Relaxed point defects in MgGeO3 (R-3)

Each is one defect in a periodic cell, named by the atoms that it adds and removes. Nearby atoms may have rearranged, and its site needn't be the most stable one. Unless it was free, the lattice is the bulk crystal's, which may come from another functional.

One interstitial H atom (Ge16HMg16O48, charge +1), loosely relaxed in r2SCAN:
81
Lattice="-4.9427 -8.5611 0 -9.8855 0 0 -4.9427 -2.8537 -9.1655" pbc="T T T"
Mg -9.882 -8.565 -8.824
Mg -14.811 -8.549 -8.84
Mg -12.35 -4.281 -8.833
Mg -7.437 -4.297 -8.84
O -13.86 -10.082 -7.955
O -16.637 -8.606 -7.991
O -9.23 -4.358 -7.953
O -6.626 -2.673 -7.978
O -8.908 -10.117 -7.893
O -11.693 -8.643 -7.939
O -9.045 -6.95 -7.95
O -13.987 -6.934 -7.945
O -11.381 -5.804 -7.949
O -6.424 -5.777 -7.938
O -14.129 -4.316 -7.886
O -11.522 -2.667 -7.946
Ge -12.351 -7.126 -7.054
Ge -7.41 -7.103 -7.058
Ge -9.873 -2.856 -7.055
Ge -5.042 -2.848 -7.106
Ge -17.227 -9.926 -6.778
Ge -12.384 -9.969 -6.703
Ge -14.814 -5.703 -6.687
Ge -9.889 -5.704 -6.706
O -10.71 -10.189 -5.824
O -15.633 -10.139 -5.835
O -13.017 -8.475 -5.803
O -8.061 -8.487 -5.828
O -15.801 -7.024 -5.81
O -10.859 -7.029 -5.81
O -13.188 -5.885 -5.798
O -8.252 -5.889 -5.812
O -10.54 -4.195 -5.808
O -5.581 -4.169 -5.8
O -8.379 -2.754 -5.814
O -13.172 -2.655 -5.623
Mg -9.89 -8.552 -4.953
Mg -14.824 -8.549 -4.917
Mg -12.303 -4.355 -4.875
Mg -7.439 -4.296 -4.927
H -3.283 -2.054 -4.823
Mg -12.358 -7.16 -4.239
Mg -7.408 -7.138 -4.242
Mg -9.87 -2.851 -4.241
Mg -5.061 -2.93 -4.182
O -11.371 -8.694 -3.382
O -6.442 -8.672 -3.361
O -14.167 -7.216 -3.357
O -9.223 -7.241 -3.377
O -6.575 -5.525 -3.369
O -8.923 -4.401 -3.364
O -3.964 -4.385 -3.358
O -6.811 -2.946 -3.364
O -4.061 -1.314 -3.436
O -9.053 -1.242 -3.359
O -11.528 -5.555 -3.35
O -11.668 -2.947 -3.343
Ge -9.886 -5.726 -2.476
Ge -4.945 -5.713 -2.466
Ge -7.428 -1.434 -2.465
Ge -2.449 -1.442 -2.45
Ge -14.83 -8.562 -2.116
Ge -9.892 -8.573 -2.139
Ge -12.355 -4.293 -2.1
Ge -7.431 -4.29 -2.111
O -8.263 -8.763 -1.256
O -5.906 -1.346 -1.25
O -13.189 -8.746 -1.222
O -10.541 -7.074 -1.238
O -5.604 -7.062 -1.215
O -13.339 -5.614 -1.214
O -8.391 -5.623 -1.227
O -10.72 -4.478 -1.219
O -5.787 -4.465 -1.23
O -8.083 -2.778 -1.212
O -3.131 -2.784 -1.218
O -10.854 -1.323 -1.206
Mg -12.344 -7.138 -0.39
Mg -7.426 -7.147 -0.361
Mg -9.891 -2.865 -0.348
Mg -4.949 -2.867 -0.347

One interstitial H atom (Ge16HMg16O48, charge -1), loosely relaxed in r2SCAN:
81
Lattice="-4.9427 -8.5611 0 -9.8855 0 0 -4.9427 -2.8537 -9.1655" pbc="T T T"
Mg -7.413 -4.282 -8.855
Mg -14.845 -8.579 -8.792
Mg -9.859 -8.57 -8.793
Mg -12.361 -4.257 -8.792
O -13.792 -10.095 -8.006
O -9.073 -6.899 -8.006
O -6.449 -5.827 -7.986
O -14.2 -4.411 -8.004
O -9.233 -4.342 -7.985
O -6.556 -2.675 -7.985
O -8.901 -10.087 -7.885
O -16.638 -8.65 -7.887
O -11.668 -8.631 -7.942
O -13.992 -6.982 -7.941
O -11.403 -5.793 -7.942
O -11.527 -2.668 -7.885
Ge -7.446 -7.124 -7.093
Ge -4.933 -2.891 -7.093
Ge -9.857 -2.83 -7.093
Ge -12.354 -7.137 -7.049
Ge -12.329 -10.001 -6.712
Ge -14.85 -5.728 -6.711
Ge -9.888 -5.681 -6.712
Ge -17.298 -9.989 -6.414
O -15.404 -10.125 -5.887
O -8.242 -8.282 -5.888
O -8.253 -5.807 -5.85
O -13.421 -3.002 -5.886
O -10.708 -10.188 -5.809
O -12.98 -8.492 -5.801
O -15.821 -7.039 -5.808
O -10.869 -7 -5.801
O -13.216 -5.919 -5.802
O -10.538 -4.185 -5.809
O -5.672 -4.249 -5.849
O -8.314 -2.793 -5.849
H -17.299 -9.99 -4.905
Mg -9.931 -8.553 -4.927
Mg -14.794 -8.527 -4.925
Mg -12.341 -4.329 -4.926
Mg -7.412 -4.283 -4.924
Mg -7.445 -7.124 -4.298
Mg -4.935 -2.888 -4.297
Mg -9.858 -2.832 -4.297
Mg -12.355 -7.135 -4.236
O -11.39 -8.655 -3.353
O -6.428 -8.625 -3.355
O -14.154 -7.211 -3.351
O -9.231 -7.206 -3.352
O -11.522 -5.539 -3.352
O -6.581 -5.537 -3.36
O -8.916 -4.374 -3.361
O -3.969 -4.395 -3.353
O -11.667 -2.963 -3.354
O -6.741 -2.933 -3.36
O -4.143 -1.256 -3.353
O -9.035 -1.243 -3.352
Ge -9.886 -5.706 -2.454
Ge -4.942 -5.712 -2.454
Ge -7.408 -1.427 -2.454
Ge -2.468 -1.429 -2.522
Ge -14.822 -8.563 -2.104
Ge -9.89 -8.557 -2.104
Ge -12.358 -4.287 -2.105
Ge -7.413 -4.282 -2.122
O -13.19 -8.734 -1.202
O -8.24 -8.741 -1.248
O -10.556 -7.06 -1.203
O -5.593 -7.053 -1.211
O -13.321 -5.615 -1.203
O -8.385 -5.606 -1.225
O -10.721 -4.474 -1.21
O -5.781 -4.463 -1.225
O -8.072 -2.78 -1.225
O -3.14 -2.769 -1.247
O -10.86 -1.338 -1.245
O -5.923 -1.322 -1.21
Mg -7.406 -7.132 -0.351
Mg -9.883 -2.864 -0.35
Mg -4.949 -2.852 -0.351
Mg -12.355 -7.136 -0.209

One interstitial H atom (Ge16HMg16O48, atomic moments summing to 0.9 μB), loosely relaxed in r2SCAN:
81
Lattice="-4.9427 -8.5611 0 -9.8855 0 0 -4.9427 -2.8537 -9.1655" pbc="T T T"
Mg -14.811 -8.567 -8.841
Mg -9.889 -8.539 -8.836
Mg -12.361 -4.294 -8.838
Mg -7.438 -4.299 -8.819
O -8.829 -9.994 -7.995
O -16.599 -8.596 -7.972
O -9.05 -6.942 -7.953
O -11.386 -5.813 -7.954
O -14.151 -4.477 -8.007
O -6.667 -2.664 -7.988
O -13.869 -10.08 -7.947
O -11.693 -8.642 -7.942
O -13.998 -6.997 -7.934
O -6.451 -5.803 -7.948
O -9.24 -4.358 -7.95
O -11.531 -2.683 -7.936
Ge -5.005 -2.865 -7.184
Ge -12.364 -7.137 -7.058
Ge -7.414 -7.113 -7.058
Ge -9.881 -2.85 -7.052
Ge -17.252 -9.925 -6.78
Ge -12.374 -9.977 -6.684
Ge -14.827 -5.715 -6.698
Ge -9.897 -5.707 -6.706
O -15.629 -10.132 -5.841
O -10.783 -10.142 -5.76
O -13.031 -8.471 -5.799
O -8.072 -8.475 -5.823
O -15.811 -7.043 -5.807
O -10.865 -7.029 -5.808
O -13.186 -5.889 -5.807
O -8.266 -5.893 -5.808
O -5.622 -4.274 -5.76
O -10.549 -4.201 -5.805
O -8.395 -2.765 -5.807
O -13.078 -2.584 -5.505
Mg -9.9 -8.557 -4.951
Mg -14.829 -8.55 -4.927
Mg -12.316 -4.351 -4.884
Mg -7.438 -4.305 -4.933
H -3.084 -2.004 -4.713
Mg -12.362 -7.157 -4.252
Mg -7.412 -7.143 -4.252
Mg -5.041 -2.908 -4.299
Mg -9.871 -2.85 -4.252
O -11.381 -8.674 -3.362
O -6.447 -8.671 -3.356
O -14.169 -7.213 -3.363
O -9.225 -7.236 -3.373
O -11.528 -5.549 -3.358
O -6.587 -5.541 -3.355
O -8.924 -4.4 -3.369
O -3.966 -4.367 -3.368
O -6.783 -2.949 -3.37
O -4.08 -1.295 -3.391
O -9.054 -1.243 -3.363
O -11.648 -2.938 -3.308
Ge -9.888 -5.724 -2.477
Ge -4.944 -5.703 -2.478
Ge -7.421 -1.44 -2.475
Ge -2.456 -1.431 -2.425
Ge -14.829 -8.56 -2.115
Ge -9.894 -8.573 -2.132
Ge -12.356 -4.282 -2.106
Ge -7.423 -4.294 -2.121
O -8.267 -8.751 -1.236
O -13.19 -8.748 -1.23
O -10.548 -7.071 -1.233
O -5.603 -7.057 -1.222
O -13.335 -5.602 -1.237
O -8.391 -5.624 -1.231
O -10.72 -4.481 -1.224
O -5.782 -4.46 -1.232
O -8.082 -2.79 -1.235
O -3.134 -2.779 -1.207
O -10.857 -1.319 -1.201
O -5.915 -1.344 -1.238
Mg -12.361 -7.126 -0.38
Mg -7.422 -7.143 -0.341
Mg -9.886 -2.879 -0.342
Mg -4.951 -2.86 -0.343
